Relaxed structures from a DFT study of Zr on Si's site next to interstitial O in SiO2 (P3221)

They can include metastable forms, forms that only their symmetry keeps from distorting, and reference structures, such as a clean host or a free molecule. Many lattices were held, and may come from another functional. Learned potentials proposed many of the starting structures, and made any amorphous part.

A supercell with the defect (97 O, 47 Si and 1 Zr atoms), relaxed in r2SCAN:
145
Lattice="-12.2981 4.2602 0 -2.4596 -12.7805 0 7.3788 4.2602 10.8321" pbc="T T T"
Si -3.647 -6.219 0.002
Si -13.53 -6.058 0.095
Si -8.413 2.257 0.078
O -4.538 -10.204 0.606
O -11.986 -5.976 0.567
O -9.55 -1.784 0.588
O -4.62 -1.775 0.639
O -7.093 -6.007 0.65
O -2.193 -5.99 0.661
O -6.922 2.336 0.666
O -12.012 2.441 0.734
O -2.173 -2.569 1.122
O -12.027 -2.479 1.136
O -7.086 -2.515 1.138
O -4.64 -6.771 1.155
O -9.556 -6.742 1.163
O -9.474 1.746 1.191
O -4.461 1.668 1.186
O -2.096 -10.777 1.38
Si -11.031 -6.499 1.769
Si -6.094 -6.52 1.811
Si -1.178 -6.506 1.808
Si -8.552 -2.268 1.762
Si -3.605 -2.268 1.796
Si -5.932 1.838 1.823
Si -10.938 1.955 1.835
Si -3.628 -10.667 1.86
O -11.574 -7.864 2.43
O -9.083 -3.648 2.402
O -1.688 0.694 2.405
O -6.633 -7.899 2.456
O -1.723 -7.877 2.467
O -4.148 -3.621 2.484
O -11.408 0.542 2.457
O -6.48 0.461 2.459
O -11.003 -5.362 2.923
O -8.497 -1.143 2.925
O -3.489 -1.126 2.937
O -3.681 -9.573 3.048
O -6.013 -5.392 2.965
O -1.062 -5.401 2.985
O 1.399 -1.179 2.998
O -5.915 2.95 2.984
Si -7.566 -8.583 3.584
Si -2.651 -8.481 3.648
Si -10.022 -4.258 3.564
Si -0.093 -4.273 3.612
Si -5.099 -4.244 3.629
Si -7.541 -0.024 3.583
Si -2.581 0.039 3.58
Si -9.997 4.266 3.618
O -8.677 -7.53 4.117
O -1 -3.071 4.19
O -8.44 1.191 4.153
O -3.557 -7.33 4.313
O -10.892 -3.101 4.266
O -6.048 -3.108 4.279
O 1.349 1.124 4.285
O -3.529 1.151 4.269
O -9.078 -4.952 4.677
O -1.566 -0.55 4.691
O -1.693 -9.138 4.772
O 0.808 -4.873 4.815
O -4.171 -4.849 4.806
O -6.706 -0.621 4.826
O -9.03 3.666 4.771
O -4.168 3.66 4.793
Si -8.619 -6.38 5.249
Si -1.049 -1.933 5.335
Si 1.343 -6.258 5.446
Si -6.068 -1.967 5.428
Si -8.509 2.261 5.369
Si -3.627 2.275 5.431
Si 1.291 2.265 5.427
Si -3.632 -6.211 5.468
O -7.06 -6.293 5.678
O -4.57 -1.645 5.94
O 0.398 -1.734 6.013
O -7.05 2.479 6.02
O -2.174 -5.986 6.11
O -9.491 -1.773 6.095
O -2.174 2.547 6.079
O 2.761 2.502 6.057
O 2.807 -2.54 6.541
O -2.07 -2.39 6.49
O -7.062 6.003 6.527
O 0.314 -6.766 6.584
O -4.656 -6.726 6.634
O -4.618 1.744 6.597
O 0.29 1.787 6.602
O -6.992 -2.47 6.669
Si -6.227 -6.766 6.967
Si -3.557 -2.222 7.069
Si -1.142 -6.524 7.235
Si 1.356 -2.272 7.201
Si -6.095 1.954 7.213
Si -1.172 2.026 7.24
Si 3.786 1.996 7.201
Si -8.482 -2.245 7.273
O -4.079 -3.661 7.546
O -4.302 4.652 7.618
O -6.63 0.561 7.828
O -1.67 -7.916 7.852
O -8.977 -3.658 7.867
O 0.799 -3.639 7.859
O -1.707 0.634 7.852
O 3.276 0.618 7.863
O -6.645 -5.516 8.009
O -3.537 -1.196 8.33
O -1.061 -5.415 8.404
O 1.422 -1.153 8.365
O -6.096 3.021 8.433
O -1.103 3.139 8.411
O 3.892 3.115 8.361
O 3.826 -5.401 8.458
Si 2.383 -8.545 9.024
Zr -5.182 -4.284 9.032
Si -0.127 -4.264 9.034
Si -2.636 -0.032 8.996
Si 2.315 0.02 9.019
Si -7.57 0.062 9.049
Si -5.108 4.186 8.961
Si -0.145 4.278 9.038
O -3.445 6.591 9.149
O 3.779 -3.015 9.604
O 1.359 1.172 9.62
O -5.98 5.36 9.637
O 1.465 -7.38 9.656
O -1.07 -3.128 9.677
O -3.601 1.075 9.66
O -1.03 5.455 9.684
O -6.324 -2.904 9.773
O -4.104 3.607 10.085
O 0.795 -4.898 10.203
O -1.686 -0.632 10.157
O 3.206 -0.554 10.24
O 5.763 3.594 10.185
O 0.794 3.657 10.198
O -6.65 -0.392 10.307
O -3.895 -4.789 10.409
Si 1.383 -6.267 10.822
Si -1.166 -2.001 10.829
Si -3.636 2.233 10.789
Si 6.252 2.195 10.83
Si 1.303 2.26 10.818
